Relaxed surfaces of BaPd2Ga (Pmmn)

Miller indices refer to the conventional cell with roughly a = 4.4 Å, b = 7.0 Å, c = 6.2 Å. A slab's termination, or an adsorbate's site, needn't be the most stable one. Unless it was free, the lattice is the bulk crystal's, which may come from another functional.

A (100) slab (4 Ba, 4 Ga and 8 Pd atoms), relaxed in r2SCAN:
16
Lattice="6.1722 0 0 0 7.0093 0 0 0 22.3599" pbc="T T F"
Ba 5.066 5.257 7.673
Ga 3.449 1.752 8.029
Pd 2.149 3.89 8.01
Pd 2.149 6.624 8.01
Ba 0.728 1.752 10.015
Pd 3.84 0.371 10.1
Pd 3.84 3.134 10.1
Ga 2.343 5.257 10.096
Ga 3.83 1.752 12.264
Pd 2.333 3.875 12.26
Ba 5.444 5.257 12.345
Pd 2.333 6.639 12.26
Ga 2.723 5.257 14.331
Pd 4.023 0.386 14.35
Pd 4.023 3.119 14.35
Ba 1.106 1.752 14.687

A (100) slab with H added as an adsorbate (4 Ba, 4 Ga, 1 H and 8 Pd atoms), relaxed in r2SCAN with the first 8 atoms held:
17
Lattice="6.1722 0 0 0 7.0093 0 0 0 22.3599" pbc="T T F"
Ba 5.066 5.257 6.423
Ga 3.449 1.752 6.779
Pd 2.149 3.89 6.76
Pd 2.149 6.624 6.76
Ba 0.728 1.752 8.765
Ga 2.343 5.257 8.846
Pd 3.84 0.371 8.85
Pd 3.84 3.134 8.85
Ga 3.832 1.752 11.019
Pd 2.328 3.87 11.012
Pd 2.327 6.644 11.012
Ba 5.379 5.257 11.095
Ga 2.609 5.257 13.085
Pd 3.851 0.406 13.175
Pd 3.851 3.098 13.175
Ba 0.964 1.752 13.426
H 4.45 1.752 14.239

A (100) slab with H added as an adsorbate (4 Ba, 4 Ga, 1 H and 8 Pd atoms), relaxed in r2SCAN with the first 8 atoms held:
17
Lattice="6.1722 0 0 0 7.0093 0 0 0 22.3599" pbc="T T F"
Ba 5.066 5.257 6.423
Ga 3.449 1.752 6.779
Pd 2.149 3.89 6.76
Pd 2.149 6.624 6.76
Ba 0.728 1.752 8.765
Ga 2.343 5.257 8.846
Pd 3.84 0.371 8.85
Pd 3.84 3.134 8.85
Ga 3.807 1.754 11.018
Pd 2.187 3.772 11.013
Pd 2.367 6.58 10.995
Ba 5.433 5.252 11.073
H 0.684 2.955 11.208
Pd 3.984 0.381 13.107
Pd 3.968 3.092 13.127
Ga 2.747 5.228 13.053
Ba 1.046 1.728 13.46

A (100) slab with H added as an adsorbate (4 Ba, 4 Ga, 1 H and 8 Pd atoms), relaxed in r2SCAN with the first 8 atoms held:
17
Lattice="6.1722 0 0 0 7.0093 0 0 0 22.3599" pbc="T T F"
Ba 5.066 5.257 6.423
Ga 3.449 1.752 6.779
Pd 2.149 3.89 6.76
Pd 2.149 6.624 6.76
Ba 0.728 1.752 8.765
Ga 2.343 5.257 8.846
Pd 3.84 0.371 8.85
Pd 3.84 3.134 8.85
Pd 2.255 6.665 10.941
Ga 3.762 1.778 11.033
Pd 2.222 3.891 10.961
Ba 5.325 5.221 11.351
Pd 3.803 0.41 13.108
Pd 3.674 3.128 13.141
Ga 2.331 5.3 13.122
Ba 0.899 1.55 13.502
H 0.809 5.634 13.79

A (100) slab with CO added as an adsorbate (4 Ba, 1 C, 4 Ga, 1 O and 8 Pd atoms), relaxed in r2SCAN with the first 8 atoms held:
18
Lattice="6.1722 0 0 0 7.0093 0 0 0 22.3599" pbc="T T F"
Ba 5.066 5.257 6.423
Ga 3.449 1.752 6.779
Pd 2.149 3.89 6.76
Pd 2.149 6.624 6.76
Ba 0.728 1.752 8.765
Ga 2.343 5.257 8.846
Pd 3.84 0.371 8.85
Pd 3.84 3.134 8.85
Ga 3.795 1.752 11
Pd 2.343 3.874 11.028
Pd 2.343 6.64 11.028
Ba 5.397 5.257 11.083
Ga 2.658 5.257 13.117
Pd 3.834 0.419 13.229
Pd 3.834 3.086 13.229
Ba 1.016 1.752 13.548
C 4.398 1.752 14.656
O 5.177 1.752 15.56

A (100) slab with CO added as an adsorbate (4 Ba, 1 C, 4 Ga, 1 O and 8 Pd atoms), relaxed in r2SCAN with the first 8 atoms held:
18
Lattice="6.1722 0 0 0 7.0093 0 0 0 22.3599" pbc="T T F"
Ba 5.066 5.257 6.423
Ga 3.449 1.752 6.779
Pd 2.149 3.89 6.76
Pd 2.149 6.624 6.76
Ba 0.728 1.752 8.765
Ga 2.343 5.257 8.846
Pd 3.84 0.371 8.85
Pd 3.84 3.134 8.85
Ga 3.839 1.777 11.022
Pd 2.28 6.671 10.978
Pd 2.385 3.878 11.055
Ba 5.416 5.292 11.069
Pd 3.98 0.356 13.082
Ga 2.593 5.306 13.064
Pd 3.918 3.125 13.24
Ba 1.045 1.638 13.488
C 4.807 3.152 14.903
O 5.625 3.032 15.723
